Relaxed structures: GaSb/In0.625Al0.1875Ga0.1875As0.125Sb0.875 on GaSb(001)

Each layer is strained to the substrate's lattice, and an alloy is one quasirandom cell.

Bulk In0.625Al0.1875Ga0.1875As0.125Sb0.875, strained in its (001) plane (3 Al, 2 As, 3 Ga, 10 In and 14 Sb atoms), relaxed in r2SCAN+rVV10:
32
Lattice="8.6394 0 0 0 8.6394 0 0 0 13.0627" pbc="T T T"
In 0.01 4.391 0.815
In 4.305 4.385 0.798
Ga 4.321 8.575 0.819
In 8.632 8.592 0.834
Sb 2.259 8.564 2.436
Sb 6.374 8.558 2.45
Sb 2.182 4.382 2.561
Sb 6.451 4.387 2.568
Al 2.189 6.514 4.076
Ga 6.435 6.523 4.098
In 2.272 2.11 4.175
In 6.346 2.097 4.205
Sb 8.637 6.53 5.554
Sb 4.306 6.569 5.668
Sb 0.005 2.131 5.777
As 4.29 2.015 5.876
In 4.312 4.259 7.249
Ga 4.249 0.003 7.345
In 8.635 4.401 7.348
In 0.099 8.573 7.446
As 2.295 8.552 8.917
Sb 6.375 8.568 8.928
Sb 2.197 4.408 9.033
Sb 6.433 4.414 9.032
In 2.211 2.035 10.516
Al 2.222 6.628 10.484
In 6.449 2.138 10.611
Al 6.433 6.529 10.6
Sb 0.033 6.524 12.027
Sb 0.033 2.15 12.239
Sb 4.295 6.589 12.158
Sb 4.305 2.057 12.358

A superlattice of the two layers (4 Al, 3 As, 29 Ga, 15 In and 45 Sb atoms), relaxed in r2SCAN:
96
Lattice="8.6394 0 0 0 8.6394 0 0 0 37.9226" pbc="T T T"
Ga 4.327 0.072 0.718
Ga 4.323 4.255 0.724
Ga 8.634 4.359 0.761
Ga 8.629 8.618 0.805
Sb 2.178 0.002 2.278
Sb 6.457 0.005 2.294
Sb 2.168 4.322 2.27
Sb 6.469 4.319 2.279
Ga 2.154 2.163 3.803
Ga 6.479 2.165 3.814
Ga 2.183 6.479 3.802
Ga 6.452 6.478 3.806
Sb -0.001 2.161 5.336
Sb 4.314 2.163 5.336
Sb 8.639 6.481 5.309
Sb 4.317 6.478 5.355
Ga 4.318 0.005 6.869
Ga 0 4.327 6.852
Ga 4.317 4.316 6.869
Ga -0.001 8.634 6.853
Sb 2.154 4.321 8.387
Sb 6.483 4.32 8.386
Sb 2.152 8.637 8.391
Sb 6.485 8.637 8.39
Ga 2.151 2.162 9.912
Ga 6.484 2.161 9.913
Ga 2.153 6.475 9.918
Ga 6.482 6.475 9.919
Sb 4.316 2.157 11.43
Sb 8.638 2.168 11.448
Sb 4.316 6.477 11.439
Sb 8.638 6.466 11.457
Ga 0.001 0.002 12.959
Ga 4.316 0 12.961
Ga -0.001 4.312 13.006
Ga 4.317 4.314 12.959
Sb 2.155 0 14.491
Sb 6.481 0.001 14.48
Sb 2.181 4.307 14.517
Sb 6.454 4.309 14.511
Ga 2.18 2.142 16.049
Ga 6.457 2.14 16.035
Ga 2.164 6.483 16.023
Ga 6.47 6.488 16.012
Sb 8.63 2.175 17.527
Sb 4.323 6.543 17.549
Sb 8.631 6.455 17.523
Sb 4.327 2.071 17.604
In 4.34 4.333 19.23
Ga 4.323 8.601 19.186
In 8.63 8.637 19.237
In 8.615 4.313 19.313
Sb 2.268 8.582 20.825
Sb 6.365 8.581 20.848
Sb 2.2 4.351 20.979
Sb 6.433 4.355 21.051
Al 2.193 6.515 22.459
Ga 6.427 6.541 22.503
In 2.278 2.095 22.611
In 6.339 2.068 22.667
Sb 0.003 6.537 23.949
Sb 4.297 6.577 24.074
Sb 0.012 2.127 24.212
As 4.283 2.011 24.321
In 4.311 4.27 25.671
In 8.636 4.414 25.762
Ga 4.247 8.636 25.77
In 0.104 8.562 25.866
As 2.297 8.548 27.337
Sb 6.376 8.562 27.347
Sb 2.195 4.408 27.455
Sb 6.436 4.409 27.454
In 2.218 2.028 28.937
Al 2.227 6.63 28.9
In 6.445 2.129 29.038
Al 6.43 6.527 29.017
Sb 0.037 6.545 30.429
Sb 4.294 6.6 30.577
Sb 0.038 2.135 30.655
Sb 4.301 2.058 30.794
In 0.03 4.403 32.246
In 4.291 4.402 32.282
Ga 4.323 8.571 32.325
In 8.637 8.587 32.333
Sb 2.157 4.405 34.035
Sb 6.482 4.417 33.983
Sb 2.261 8.555 33.954
Sb 6.38 8.554 33.96
In 2.266 2.137 35.646
In 6.369 2.159 35.627
Al 2.174 6.503 35.601
Ga 6.458 6.492 35.583
Sb 4.33 6.477 37.15
Sb 8.623 6.511 37.123
Sb 8.632 2.149 37.252
As 4.324 2.17 37.289
